Relaxed surfaces of SrMg2N2 (P63/mmc)

Miller indices refer to the conventional cell with roughly a = 3.6 Å, c = 12.8 Å. A slab's termination, or an adsorbate's site, needn't be the most stable one. Unless it was free, the lattice is the bulk crystal's, which may come from another functional.

A (10-10) slab (12 Mg, 12 N and 6 Sr atoms), relaxed in RPBE:
30
Lattice="3.6465 0 0 0 13.113 0 0 0 24.8738" pbc="T T F"
Sr 0 3.278 7.842
Mg 1.823 7.101 8.842
Mg 1.823 12.568 8.842
N 1.823 1.598 8.914
N 1.823 4.958 8.914
N 0 7.787 9.686
N 0 11.882 9.686
Mg 0 1.017 9.938
Mg 0 5.539 9.938
Sr 1.823 9.835 10.373
Sr 1.823 3.278 11.105
Mg 0 7.405 11.85
Mg 0 12.264 11.85
N 0 1.443 12.042
N 0 5.113 12.042
N 1.823 8 12.832
N 1.823 11.669 12.832
Mg 1.823 0.849 13.024
Mg 1.823 5.708 13.024
Sr 0 9.835 13.769
Sr 0 3.278 14.501
Mg 1.823 7.574 14.936
Mg 1.823 12.096 14.936
N 1.823 1.231 15.188
N 1.823 5.326 15.188
Mg 0 0.545 16.032
Mg 0 6.012 16.032
N 0 8.155 15.96
N 0 11.515 15.96
Sr 1.823 9.835 17.032

A (10-10) slab with H added as an adsorbate (1 H, 24 Mg, 24 N and 12 Sr atoms), relaxed in RPBE with the first 38 atoms held:
61
Lattice="7.2929 0 0 0 13.113 0 0 0 24.8738" pbc="T T F"
Sr 0 3.278 6.592
Sr 3.646 3.278 6.592
Mg 1.823 7.101 7.592
Mg 5.47 7.101 7.592
Mg 1.823 12.568 7.592
Mg 5.47 12.568 7.592
N 1.823 1.598 7.664
N 5.47 1.598 7.664
N 1.823 4.958 7.664
N 5.47 4.958 7.664
N 0 7.787 8.436
N 3.646 7.787 8.436
N 0 11.882 8.436
N 3.646 11.882 8.436
Mg 0 1.017 8.688
Mg 3.646 1.017 8.688
Mg 0 5.539 8.688
Mg 3.646 5.539 8.688
Sr 1.823 9.835 9.123
Sr 5.47 9.835 9.123
Sr 1.823 3.278 9.855
Sr 5.47 3.278 9.855
Mg 0 7.405 10.6
Mg 3.646 7.405 10.6
Mg 0 12.264 10.6
Mg 3.646 12.264 10.6
N 0 1.443 10.792
N 3.646 1.443 10.792
N 0 5.113 10.792
N 3.646 5.113 10.792
N 1.823 8 11.582
N 5.47 8 11.582
N 1.823 11.669 11.582
N 5.47 11.669 11.582
Mg 1.823 0.849 11.774
Mg 5.47 0.849 11.774
Mg 1.823 5.708 11.774
Mg 5.47 5.708 11.774
Sr 0 9.822 12.517
Sr 3.646 9.815 12.505
Sr 3.647 3.223 13.226
Sr 0 3.427 13.178
Mg 1.817 7.554 13.664
Mg 5.476 7.554 13.664
Mg 1.899 12.099 13.699
Mg 5.392 12.1 13.699
N 1.865 1.229 13.928
N 5.427 1.228 13.928
N 1.803 5.337 13.939
N 5.491 5.337 13.938
Mg -0.001 0.703 14.636
N 3.647 8.123 14.727
N 0 8.187 14.714
N 7.292 11.636 14.68
Mg 0 6.034 14.846
Mg 3.647 5.979 14.781
N 3.646 11.485 14.75
Mg 3.646 0.555 14.871
H 0 11.658 15.719
Sr 1.917 9.64 15.861
Sr 5.379 9.641 15.86

A (10-10) slab with H added as an adsorbate (1 H, 24 Mg, 24 N and 12 Sr atoms), relaxed in RPBE with the first 38 atoms held:
61
Lattice="7.2929 0 0 0 13.113 0 0 0 24.8738" pbc="T T F"
Sr 0 3.278 6.592
Sr 3.646 3.278 6.592
Mg 1.823 7.101 7.592
Mg 5.47 7.101 7.592
Mg 1.823 12.568 7.592
Mg 5.47 12.568 7.592
N 1.823 1.598 7.664
N 5.47 1.598 7.664
N 1.823 4.958 7.664
N 5.47 4.958 7.664
N 0 7.787 8.436
N 3.646 7.787 8.436
N 0 11.882 8.436
N 3.646 11.882 8.436
Mg 0 1.017 8.688
Mg 3.646 1.017 8.688
Mg 0 5.539 8.688
Mg 3.646 5.539 8.688
Sr 1.823 9.835 9.123
Sr 5.47 9.835 9.123
Sr 1.823 3.278 9.855
Sr 5.47 3.278 9.855
Mg 0 7.405 10.6
Mg 3.646 7.405 10.6
Mg 0 12.264 10.6
Mg 3.646 12.264 10.6
N 0 1.443 10.792
N 3.646 1.443 10.792
N 0 5.113 10.792
N 3.646 5.113 10.792
N 1.823 8 11.582
N 5.47 8 11.582
N 1.823 11.669 11.582
N 5.47 11.669 11.582
Mg 1.823 0.849 11.774
Mg 5.47 0.849 11.774
Mg 1.823 5.708 11.774
Mg 5.47 5.708 11.774
Sr 0 9.804 12.517
Sr 3.646 9.805 12.516
Sr 3.712 3.372 13.165
Sr 7.228 3.368 13.167
Mg 5.47 12.03 13.64
Mg 1.823 7.562 13.685
Mg 5.469 7.563 13.693
Mg 1.823 12.012 13.733
N 5.47 1.223 13.942
N 1.823 5.246 13.943
N 5.47 5.289 13.923
N 1.822 1.192 14.079
H 1.825 2.026 14.699
N 0.007 8.12 14.711
N 3.639 8.12 14.711
N 3.655 11.491 14.695
N 7.284 11.49 14.695
Mg 0.002 5.995 14.819
Mg 3.644 5.995 14.821
Mg 3.754 0.462 14.861
Mg 7.185 0.461 14.863
Sr 5.47 9.819 15.829
Sr 1.823 9.734 15.852
